Relaxed structures: Fm-3m Ag(110) on Cmc21 BaMgF4(010)

6 cells of Ag(110) on 3 of BaMgF4(010), with [1-11] along [10-1]; the film is strained by +0.6% and −0.2% in the plane and +0.0% along its normal. The learned potential PET-MAD placed the film on the substrate, for up to three pairs of terminations. DFT then relaxed up to 6 Å on each side of the interface, with the rest of the substrate held and the rest of the film rigid, and the same atoms of each slab alone.

The interface (Ag48Ba18F72Mg18), relaxed in r2SCAN+rVV10:
156
Lattice="4.1085 5.7646 0 -8.217 5.7646 0 0 0 46.08" pbc="T T F"
F -2.054 4.315 7.041
F 2.054 4.315 7.041
F -2.054 10.079 7.041
F -6.163 7.196 7.417
F -2.054 7.196 7.417
F 2.054 7.196 7.417
Ba -4.111 2.891 7.905
Ba -0.003 2.891 7.905
Ba -4.111 8.656 7.905
Mg -6.162 5.606 8.482
Mg -2.054 5.606 8.482
Mg 2.055 5.606 8.482
F -4.109 5.572 8.653
F 0 5.572 8.653
F -4.109 11.337 8.653
F -2.055 3.886 9.563
F 2.054 3.886 9.563
F -2.055 9.651 9.563
F -6.163 6.726 10.114
F -2.054 6.726 10.114
F 2.054 6.726 10.114
F 0.001 2.664 10.943
F -4.108 8.429 10.943
F 0.001 8.429 10.943
Mg -2.053 2.69 11.086
Mg -6.161 8.455 11.086
Mg -2.053 8.455 11.086
Ba -4.109 5.752 11.914
Ba 0 5.752 11.914
Ba -4.109 11.516 11.914
F -2.054 4.199 12.272
F 2.054 4.199 12.272
F -2.054 9.963 12.272
F -2.054 1.515 12.641
F -6.163 7.279 12.641
F -2.054 7.279 12.641
F -4.108 4.397 14.162
F 0 4.397 14.162
F -4.109 10.162 14.162
F 0 1.317 14.531
F -4.108 7.081 14.531
F 0 7.081 14.531
Ba -2.054 2.869 14.889
Ba -6.163 8.634 14.889
Ba -2.054 8.634 14.889
Mg -4.109 5.569 15.716
Mg 0 5.569 15.716
Mg -4.109 11.334 15.716
F -6.163 5.54 15.84
F -2.054 5.54 15.84
F 2.054 5.54 15.84
F -4.109 3.819 16.645
F 0 3.819 16.645
F -4.109 9.584 16.645
F 0 0.937 17.28
F -4.108 6.702 17.28
F 0 6.702 17.28
F -2.054 2.657 18.086
F -6.163 8.422 18.086
F -2.054 8.422 18.086
Mg 0 2.687 18.21
Mg -4.108 8.452 18.21
Mg 0 8.452 18.21
Ba -6.163 5.752 19.036
Ba -2.054 5.752 19.036
Ba 2.054 5.752 19.036
F -4.108 4.199 19.395
F 0 4.199 19.395
F -4.108 9.963 19.395
F 0 1.515 19.763
F -4.108 7.279 19.763
F 0 7.279 19.763
F -6.163 4.397 21.285
F -2.054 4.397 21.285
F 2.054 4.397 21.285
F -6.163 7.081 21.653
F -2.054 7.081 21.653
F 2.054 7.081 21.653
Ba -0.003 2.864 22.028
Ba -4.106 8.626 22.02
Ba 0.001 8.628 22.03
Mg -6.146 5.574 22.84
Mg -2.07 5.571 22.842
Mg 2.053 5.572 22.83
F -4.109 5.532 22.951
F -0.005 5.55 22.989
F -4.102 11.32 22.986
F -2.044 3.833 23.797
F 2.072 3.838 23.799
F -2.081 9.605 23.808
F -6.123 6.752 24.385
F -2.095 6.756 24.383
F 2.056 6.752 24.359
F -0.004 2.668 25.217
F 0.008 8.429 25.221
F -4.112 8.478 25.329
Mg -2.048 2.7 25.415
Mg -6.19 8.472 25.414
Mg -2.032 8.479 25.416
Ba -0.004 5.754 26.003
Ba -4.114 11.44 25.978
Ba -4.096 5.811 26.189
F -2.069 4.278 26.5
F 2.029 4.285 26.485
F -2.018 10.045 26.524
F -6.238 7.21 26.894
F 2.081 7.17 26.867
F -2.001 7.251 26.906
Ag -1.598 9.072 29.108
Ag -2.946 4.223 29.218
Ag 2.46 6.232 29.218
Ag -7.108 7.213 29.226
Ag -4.351 8.169 29.226
Ag -0.246 5.212 29.337
Ag -5.016 5.703 30.478
Ag -2.323 6.687 30.531
Ag -3.659 10.557 30.499
Ag -0.917 2.819 30.621
Ag 1.83 3.821 30.584
Ag 0.406 7.65 30.585
Ag -7.067 7.146 32.047
Ag -4.351 8.121 32.046
Ag -1.631 9.102 32.006
Ag -2.98 4.286 32.056
Ag -0.251 5.25 32.112
Ag 2.494 6.202 32.063
Ag -0.922 2.831 33.492
Ag 1.817 3.792 33.48
Ag -5.033 5.715 33.458
Ag -2.306 6.699 33.466
Ag 0.431 7.662 33.479
Ag -3.665 10.521 33.461
Ag -2.983 4.281 34.942
Ag -0.244 5.242 34.942
Ag 2.495 6.203 34.942
Ag -7.091 7.164 34.942
Ag -4.352 8.124 34.942
Ag -1.613 9.085 34.942
Ag -0.924 2.842 36.363
Ag 1.815 3.803 36.363
Ag -5.033 5.724 36.363
Ag -2.294 6.685 36.363
Ag 0.445 7.646 36.363
Ag -3.663 10.528 36.363
Ag -2.981 4.283 37.862
Ag -0.242 5.244 37.862
Ag 2.497 6.204 37.862
Ag -7.089 7.165 37.862
Ag -4.35 8.126 37.862
Ag -1.611 9.087 37.862
Ag -0.929 2.842 39.181
Ag 1.81 3.802 39.181
Ag -5.037 5.724 39.181
Ag -2.298 6.685 39.181
Ag 0.441 7.645 39.181
Ag -3.668 10.528 39.181

The strained slab of Fm-3m Ag(110) alone (Ag48), relaxed in r2SCAN+rVV10:
48
Lattice="4.1085 5.7646 0 -8.217 5.7646 0 0 0 23.04" pbc="T T F"
Ag -2.983 4.267 6.56
Ag -0.244 5.232 6.556
Ag 2.494 6.199 6.56
Ag -7.094 7.162 6.559
Ag -4.354 8.117 6.559
Ag -1.614 9.071 6.561
Ag -0.927 2.834 7.883
Ag 1.812 3.795 7.879
Ag -5.039 5.713 7.877
Ag -2.299 6.668 7.877
Ag 0.441 7.631 7.881
Ag -3.666 10.52 7.878
Ag -2.982 4.272 9.381
Ag -0.242 5.233 9.379
Ag 2.499 6.192 9.382
Ag -7.087 7.152 9.381
Ag -4.35 8.114 9.379
Ag -1.611 9.076 9.382
Ag -0.928 2.829 10.797
Ag 1.81 3.788 10.796
Ag -5.036 5.712 10.798
Ag -2.297 6.673 10.797
Ag 0.442 7.633 10.798
Ag -3.667 10.514 10.798
Ag -2.983 4.269 12.245
Ag -0.244 5.23 12.245
Ag 2.494 6.191 12.245
Ag -7.092 7.152 12.245
Ag -4.353 8.113 12.245
Ag -1.614 9.073 12.245
Ag -0.925 2.83 13.667
Ag 1.814 3.791 13.667
Ag -5.034 5.712 13.667
Ag -2.295 6.673 13.667
Ag 0.444 7.634 13.667
Ag -3.664 10.516 13.667
Ag -2.982 4.271 15.166
Ag -0.243 5.232 15.166
Ag 2.496 6.192 15.166
Ag -7.09 7.153 15.166
Ag -4.351 8.114 15.166
Ag -1.612 9.075 15.166
Ag -0.93 2.83 16.484
Ag 1.809 3.79 16.484
Ag -5.038 5.712 16.484
Ag -2.299 6.673 16.484
Ag 0.44 7.633 16.484
Ag -3.669 10.516 16.484
